Relaxed point defects in GeAs (R-3)

Each is one defect in a periodic cell, named by the atoms that it adds and removes. Nearby atoms may have rearranged, and its site needn't be the most stable one. Unless it was free, the lattice is the bulk crystal's, which may come from another functional.

In in place of one Ge atom (As54Ge53In, charge -1), relaxed in r2SCAN:
108
Lattice="0 0 -11.2642 16.0459 9.2641 -2.5032 16.0459 -9.2641 2.5032" pbc="T T T"
As 13.573 6.036 -12.748
Ge 16.243 1.208 -11.146
As 14.015 2.324 -11.032
As 17.632 5.481 -11.036
Ge 20.062 5.188 -10.859
Ge 12.027 5.834 -10.854
As 10.39 4.033 -10.773
As 24.724 2.264 -10.506
In 5.592 1.307 -10.397
Ge 27.113 1.773 -10.426
As 25.075 -1.701 -10.248
As 3.915 -0.696 -10.216
Ge 7.075 -3.862 -10.128
As 11.024 -4.03 -9.776
Ge 15.081 -4.034 -9.599
Ge 17.515 -3.765 -9.644
As 14.299 -1.721 -9.523
As 17.752 1.734 -9.253
Ge 17.008 4.057 -9.171
Ge 14.574 3.805 -9.137
As 21.064 3.978 -8.959
As 13.576 6.037 -8.987
Ge 9.161 5.067 -8.884
Ge 25.004 3.842 -8.64
As 28.063 0.538 -8.534
Ge 26.634 -1.451 -8.387
As 7.202 1.76 -8.382
As 7.344 -2.289 -8.262
Ge 4.946 -1.828 -8.34
As 21.711 -4.005 -8.013
Ge 20.089 -5.851 -7.93
Ge 12.042 -5.246 -7.884
As 14.477 -5.48 -7.737
As 18.04 -2.275 -7.747
Ge 15.804 -1.19 -7.63
Ge 16.239 1.21 -7.387
As 14.011 2.326 -7.275
As 17.622 5.495 -7.284
Ge 20.062 5.251 -7.129
Ge 12.025 5.827 -7.099
As 10.392 4.02 -7.024
Ge 5.503 1.472 -6.659
Ge 27.109 1.769 -6.666
As 24.721 2.266 -6.749
As 25.07 -1.705 -6.495
As 4.059 -0.521 -6.488
Ge 7.075 -3.867 -6.374
As 18.511 -5.982 -6.054
Ge 22.921 -5.064 -6.142
As 11.027 -4.031 -6.024
Ge 17.508 -3.769 -5.886
Ge 15.076 -4.04 -5.844
As 14.299 -1.726 -5.76
As 17.754 1.736 -5.501
Ge 14.578 3.806 -5.382
Ge 17.012 4.059 -5.42
As 21.067 3.981 -5.264
As 13.575 6.036 -5.234
Ge 9.163 5.044 -5.131
Ge 25.003 3.844 -4.883
As 28.058 0.53 -4.777
As 6.996 1.72 -4.774
Ge 4.994 -1.758 -4.591
Ge 26.629 -1.461 -4.633
As 7.378 -2.293 -4.509
As 21.707 -4.008 -4.257
Ge 20.075 -5.826 -4.201
Ge 12.041 -5.252 -4.131
As 14.476 -5.492 -3.985
As 18.048 -2.291 -3.988
Ge 15.812 -1.197 -3.873
Ge 16.244 1.208 -3.634
As 14.015 2.324 -3.522
As 17.628 5.487 -3.53
Ge 20.061 5.199 -3.404
As 10.387 4.024 -3.256
Ge 12.021 5.83 -3.349
As 24.723 2.264 -2.998
Ge 5.503 1.481 -2.856
Ge 27.111 1.775 -2.915
As 25.065 -1.723 -2.74
As 4.068 -0.521 -2.714
Ge 7.074 -3.865 -2.62
Ge 22.906 -5.056 -2.386
As 18.544 -6.012 -2.287
As 11.029 -4.031 -2.272
Ge 15.087 -4.057 -2.092
Ge 17.524 -3.787 -2.127
As 14.305 -1.744 -2.009
As 17.757 1.734 -1.746
Ge 17.012 4.055 -1.664
Ge 14.578 3.805 -1.628
As 21.06 3.999 -1.486
Ge 9.161 5.073 -1.373
As 7.206 1.758 -1.167
Ge 25.001 3.842 -1.131
As 28.06 0.532 -1.029
Ge 26.628 -1.456 -0.881
As 7.348 -2.291 -0.751
Ge 4.949 -1.817 -0.822
As 21.707 -3.998 -0.499
Ge 20.075 -5.816 -0.399
Ge 12.04 -5.243 -0.373
As 14.475 -5.485 -0.219
As 18.053 -2.28 -0.24
Ge 15.813 -1.195 -0.125
Ge 22.925 -5.056 1.359
As 18.511 -5.979 1.48

In in place of one Ge atom (As54Ge53In, charge +1), relaxed in r2SCAN:
108
Lattice="0 0 -11.2642 16.0459 9.2641 -2.5032 16.0459 -9.2641 2.5032" pbc="T T T"
As 13.562 6.004 -12.848
Ge 16.279 1.195 -11.154
As 14.03 2.288 -11.062
As 17.6 5.508 -11.047
Ge 12.023 5.864 -10.96
As 10.406 4.024 -10.878
Ge 20.036 5.263 -10.868
Ge 27.105 1.801 -10.461
As 24.719 2.305 -10.519
As 25.05 -1.683 -10.332
Ge 5.559 1.447 -10.279
As 4.03 -0.484 -10.197
Ge 7.079 -3.82 -10.113
Ge 22.915 -5.042 -9.868
As 11.053 -4.007 -9.799
Ge 15.104 -4.084 -9.586
Ge 17.546 -3.812 -9.601
As 14.362 -1.757 -9.505
As 17.782 1.75 -9.267
Ge 14.577 3.766 -9.171
Ge 17.013 4.066 -9.182
Ge 9.236 5.151 -9.066
As 13.527 5.978 -9.053
As 21.052 4.046 -8.971
Ge 25.014 3.882 -8.653
As 28.063 0.569 -8.575
Ge 26.63 -1.41 -8.482
As 7.099 1.514 -8.388
Ge 4.961 -1.751 -8.311
As 7.352 -2.247 -8.242
As 21.733 -3.874 -8.093
Ge 12.055 -5.224 -7.897
Ge 20.194 -5.777 -7.803
As 14.486 -5.513 -7.72
As 18.093 -2.33 -7.714
Ge 15.861 -1.215 -7.611
Ge 16.282 1.196 -7.402
As 14.036 2.288 -7.304
As 17.605 5.51 -7.288
Ge 11.945 5.815 -7.199
As 10.255 4.025 -7.103
Ge 20.039 5.253 -7.104
As 24.721 2.311 -6.762
Ge 27.105 1.8 -6.702
As 25.056 -1.639 -6.604
Ge 5.471 1.411 -6.556
Ge 7.077 -3.824 -6.357
As 3.998 -0.544 -6.425
As 18.564 -6.025 -5.988
In 22.854 -5.116 -5.98
As 11.049 -4.002 -6.037
Ge 17.538 -3.81 -5.852
Ge 15.099 -4.071 -5.834
As 14.351 -1.748 -5.748
As 17.78 1.75 -5.511
Ge 14.575 3.765 -5.413
Ge 17.012 4.067 -5.424
As 13.503 5.968 -5.329
As 21.06 4.05 -5.205
Ge 9.095 5.105 -5.196
Ge 25.016 3.881 -4.889
As 28.048 0.546 -4.819
Ge 26.593 -1.427 -4.708
As 7.042 1.756 -4.71
As 7.363 -2.245 -4.492
Ge 4.973 -1.767 -4.549
Ge 20.044 -5.872 -4.052
Ge 12.056 -5.227 -4.142
As 21.503 -3.936 -4.082
As 14.488 -5.51 -3.971
As 18.094 -2.341 -3.953
Ge 15.861 -1.222 -3.858
Ge 16.28 1.191 -3.646
As 14.031 2.284 -3.547
As 17.604 5.511 -3.533
As 10.33 4.022 -3.354
Ge 20.04 5.272 -3.353
Ge 11.982 5.826 -3.426
As 24.721 2.305 -3.004
Ge 27.104 1.785 -2.943
As 25.027 -1.668 -2.815
Ge 5.505 1.46 -2.803
As 4.042 -0.502 -2.685
Ge 7.085 -3.817 -2.602
Ge 22.847 -5.018 -2.342
As 11.051 -4.004 -2.283
As 18.489 -6.088 -2.169
Ge 15.091 -4.072 -2.078
Ge 17.53 -3.83 -2.093
As 14.35 -1.748 -1.992
As 17.781 1.745 -1.757
Ge 14.577 3.771 -1.662
Ge 17.013 4.061 -1.673
As 21.053 4.049 -1.462
Ge 9.161 5.092 -1.463
As 28.058 0.544 -1.057
Ge 25.014 3.883 -1.138
Ge 26.611 -1.432 -0.962
As 7.076 1.738 -0.945
Ge 4.979 -1.741 -0.794
As 7.367 -2.243 -0.733
Ge 12.058 -5.236 -0.392
As 21.689 -3.982 -0.449
Ge 20.091 -5.836 -0.34
As 14.489 -5.515 -0.216
As 18.097 -2.342 -0.21
Ge 15.866 -1.219 -0.108
As 18.619 -6.016 1.595

In in place of one Ge atom (As54Ge53In, atomic moments summing to 0.6 μB), relaxed in r2SCAN:
108
Lattice="0 0 -11.2642 16.0459 9.2641 -2.5032 16.0459 -9.2641 2.5032" pbc="T T T"
As 13.589 6.023 -12.826
Ge 16.272 1.197 -11.154
As 14.029 2.299 -11.052
As 17.604 5.499 -11.048
As 10.449 4.033 -10.855
Ge 20.04 5.263 -10.876
Ge 12.056 5.861 -10.931
Ge 27.106 1.796 -10.454
As 24.72 2.3 -10.517
As 25.068 -1.691 -10.296
Ge 5.515 1.459 -10.308
As 4.024 -0.502 -10.212
Ge 7.077 -3.825 -10.117
Ge 22.894 -5.018 -9.863
As 11.045 -4.004 -9.793
Ge 15.097 -4.071 -9.59
Ge 17.534 -3.815 -9.61
As 14.354 -1.748 -9.508
As 17.778 1.744 -9.266
Ge 14.58 3.783 -9.161
Ge 17.013 4.061 -9.18
As 21.053 4.044 -8.978
Ge 9.244 5.1 -9.009
As 13.575 6.014 -9.034
Ge 25.011 3.877 -8.652
As 28.073 0.571 -8.569
Ge 26.658 -1.424 -8.456
As 7.051 1.547 -8.424
Ge 4.96 -1.753 -8.319
As 7.353 -2.25 -8.248
As 21.621 -3.89 -8.109
Ge 20.121 -5.801 -7.852
Ge 12.047 -5.228 -7.896
As 14.478 -5.501 -7.724
As 18.09 -2.33 -7.721
Ge 15.858 -1.213 -7.616
Ge 16.274 1.199 -7.399
As 14.032 2.3 -7.298
As 17.61 5.503 -7.287
Ge 12.009 5.832 -7.159
As 10.359 4.035 -7.073
Ge 20.045 5.255 -7.111
As 24.723 2.305 -6.762
Ge 27.11 1.795 -6.697
As 25.106 -1.678 -6.57
Ge 5.454 1.424 -6.576
Ge 7.077 -3.829 -6.363
As 3.998 -0.546 -6.436
As 18.524 -6.041 -6
In 22.856 -5.062 -6.044
As 11.044 -4.007 -6.033
Ge 17.528 -3.813 -5.861
Ge 15.092 -4.063 -5.834
As 14.347 -1.741 -5.751
As 17.781 1.744 -5.511
Ge 14.584 3.777 -5.402
Ge 17.017 4.061 -5.422
As 13.556 5.998 -5.285
As 21.061 4.041 -5.216
Ge 9.124 5.079 -5.188
Ge 25.013 3.875 -4.89
As 28.058 0.559 -4.804
Ge 26.634 -1.436 -4.682
As 7.034 1.751 -4.735
Ge 4.973 -1.765 -4.558
As 7.362 -2.252 -4.497
Ge 20.029 -5.869 -4.082
Ge 12.05 -5.23 -4.136
As 21.5 -3.95 -4.092
As 14.481 -5.501 -3.97
As 18.09 -2.339 -3.964
Ge 15.858 -1.22 -3.86
Ge 16.28 1.192 -3.644
As 14.036 2.291 -3.541
As 17.613 5.505 -3.532
Ge 20.048 5.268 -3.363
Ge 12.003 5.825 -3.4
As 10.342 4.032 -3.319
As 24.72 2.303 -3.003
Ge 27.105 1.789 -2.932
As 25.055 -1.69 -2.8
Ge 5.495 1.476 -2.826
As 4.045 -0.5 -2.696
Ge 7.084 -3.825 -2.607
Ge 22.859 -5.021 -2.366
As 11.043 -4.003 -2.279
As 18.475 -6.085 -2.195
Ge 15.088 -4.065 -2.077
Ge 17.524 -3.827 -2.102
As 14.344 -1.742 -1.995
As 17.781 1.74 -1.754
Ge 14.58 3.781 -1.653
Ge 17.013 4.055 -1.675
As 21.054 4.044 -1.468
Ge 9.16 5.08 -1.414
Ge 25.011 3.879 -1.135
As 28.054 0.54 -1.05
As 7.052 1.755 -0.96
Ge 26.618 -1.446 -0.935
Ge 4.978 -1.746 -0.808
As 7.366 -2.251 -0.738
As 21.689 -3.994 -0.468
Ge 20.071 -5.832 -0.365
Ge 12.048 -5.233 -0.386
As 14.479 -5.507 -0.217
As 18.091 -2.34 -0.214
Ge 15.861 -1.217 -0.111
As 18.553 -6.04 1.544
